Relaxed crystal structures

NiIrSi4 (P4/mmm), relaxed in r2SCAN:
{"group": "P4/mmm", "cell": {"a": 3.92, "c": 5.513}, "sites": [["Ni", "1a", 0, 0, 0], ["Ir", "1d", 0.5, 0.5, 0.5], ["Si", "4i", 0, 0.5, 0.2366]]}

NiIrSi4 (P4/mmm), relaxed in r2SCAN:
{"group": "P4/mmm", "cell": {"a": 4.062, "c": 5.142}, "sites": [["Ni", "1a", 0, 0, 0], ["Ir", "1c", 0.5, 0.5, 0], ["Si", "4i", 0, 0.5, 0.2738]]}

FeOsSi4 (P4/mmm), no spin, relaxed in r2SCAN:
{"group": "P4/mmm", "cell": {"a": 3.953, "c": 5.193}, "sites": [["Fe", "1a", 0, 0, 0], ["Os", "1c", 0.5, 0.5, 0], ["Si", "4i", 0, 0.5, 0.2766]]}

Mg2NiIrAl (I4mm), relaxed in r2SCAN:
{"group": "I4mm", "cell": {"a": 3.023, "c": 16.395}, "sites": [["Al", "2a", 0, 0, 0], ["Ir", "2a", 0, 0, 0.5855], ["Mg", "2a", 0, 0, 0.1845], ["Mg", "2a", 0, 0, 0.8243], ["Ni", "2a", 0, 0, 0.4172]]}

NiIrAlGe2 (P4mm), relaxed in r2SCAN:
{"group": "P4mm", "cell": {"a": 2.999, "c": 8.164}, "sites": [["Al", "1a", 0, 0, 0], ["Ir", "1b", 0.5, 0.5, 0.1874], ["Ge", "1a", 0, 0, 0.3687], ["Ge", "1a", 0, 0, 0.6735], ["Ni", "1b", 0.5, 0.5, 0.8261]]}

NiIr2Zn2Ge2 (P4/mmm), relaxed in r2SCAN:
{"group": "P4/mmm", "cell": {"a": 2.972, "c": 11.267}, "sites": [["Ni", "1a", 0, 0, 0], ["Zn", "2h", 0.5, 0.5, 0.1169], ["Ir", "2g", 0, 0, 0.2688], ["Ge", "2h", 0.5, 0.5, 0.3914]]}

NiIr2Ga2Ge2 (P4/mmm), relaxed in r2SCAN:
{"group": "P4/mmm", "cell": {"a": 2.975, "c": 11.497}, "sites": [["Ni", "1a", 0, 0, 0], ["Ga", "2h", 0.5, 0.5, 0.1177], ["Ir", "2g", 0, 0, 0.2684], ["Ge", "2h", 0.5, 0.5, 0.3926]]}

NiIr2ZnGaGe2 (P4/nmm), relaxed in r2SCAN:
{"group": "P4/nmm", "origin": 1, "cell": {"a": 4.213, "c": 11.349}, "sites": [["Ni", "2a", 0, 0, 0], ["Zn", "2c", 0, 0.5, 0.1178], ["Ga", "2c", 0, 0.5, 0.8844], ["Ir", "4f", 0, 0, 0.2672], ["Ge", "2c", 0, 0.5, 0.3904], ["Ge", "2c", 0, 0.5, 0.6079]]}

NiIr2Zn2GeSb (P4/nmm), relaxed in r2SCAN:
{"group": "P4/nmm", "origin": 1, "cell": {"a": 4.204, "c": 13.525}, "sites": [["Ni", "2a", 0, 0, 0], ["Zn", "2c", 0, 0.5, 0.0994], ["Zn", "2c", 0, 0.5, 0.9004], ["Ir", "4f", 0, 0, 0.2183], ["Ge", "2c", 0, 0.5, 0.3334], ["Sb", "2c", 0, 0.5, 0.6518]]}

Ni3Ir2Zn4GeSb (Cmmm), relaxed in r2SCAN:
{"group": "Cmmm", "cell": {"a": 4.174, "b": 36.769, "c": 4.172}, "sites": [["Ni", "2b", 0.5, 0, 0], ["Ni", "2d", 0, 0, 0.5], ["Zn", "4i", 0, 0.0368, 0], ["Zn", "4j", 0, 0.5368, 0.5], ["Ni", "4i", 0, 0.5734, 0], ["Ni", "4j", 0, 0.0734, 0.5], ["Zn", "4i", 0, 0.1106, 0], ["Zn", "4j", 0, 0.6106, 0.5], ["Ir", "4i", 0, 0.6548, 0], ["Ir", "4j", 0, 0.1548, 0.5], ["Ge", "4i", 0, 0.1978, 0], ["Sb", "4j", 0, 0.7027, 0.5]]}

Ni3Ir2Zn4GeSb (P3m1), relaxed in r2SCAN:
{"group": "P3m1", "cell": {"a": 4.103, "c": 10.843}, "sites": [["Sb", "1b", "1/3", "2/3", 0.078], ["Ir", "1c", "2/3", "1/3", 0.1847], ["Zn", "1a", 0, 0, 0.2751], ["Ni", "1b", "1/3", "2/3", 0.3454], ["Zn", "1c", "2/3", "1/3", 0.4238], ["Ni", "1a", 0, 0, 0.4977], ["Zn", "1b", "1/3", "2/3", 0.5746], ["Ni", "1c", "2/3", "1/3", 0.6511], ["Zn", "1a", 0, 0, 0.7201], ["Ir", "1b", "1/3", "2/3", 0.8246], ["Ge", "1c", "2/3", "1/3", 0.8785]]}

Ni3Ir2Zn4GeSb (P3m1), relaxed in r2SCAN:
{"group": "P3m1", "cell": {"a": 4.149, "c": 10.406}, "sites": [["Sb", "1b", "1/3", "2/3", 0.072], ["Ir", "1c", "2/3", "1/3", 0.1789], ["Zn", "1a", 0, 0, 0.2791], ["Ni", "1b", "1/3", "2/3", 0.3478], ["Zn", "1c", "2/3", "1/3", 0.4244], ["Ni", "1a", 0, 0, 0.5188], ["Ge", "1b", "1/3", "2/3", 0.578], ["Ni", "1c", "2/3", "1/3", 0.6617], ["Zn", "1a", 0, 0, 0.7633], ["Ir", "1b", "1/3", "2/3", 0.8165], ["Zn", "1c", "2/3", "1/3", 0.9134]]}

NiIrSi4 (I41/amd), relaxed in r2SCAN:
{"group": "I4_1/amd", "origin": 1, "cell": {"a": 5.532, "c": 11.038}, "sites": [["Ni", "4a", 0, 0, 0], ["Ir", "4b", 0, 0, 0.5], ["Si", "16f", 0.2337, 0.25, 0.125]]}

NiIrSi4 (Aea2), relaxed in r2SCAN:
{"group": "Aea2", "cell": {"a": 5.556, "b": 5.552, "c": 10.649}, "sites": [["Ni", "4a", 0, 0, 0.109], ["Ir", "4a", 0, 0, 0.8669], ["Si", "8b", 0.3486, 0.1515, -0.0049], ["Si", "8b", 0.2524, 0.2469, 0.2306]]}
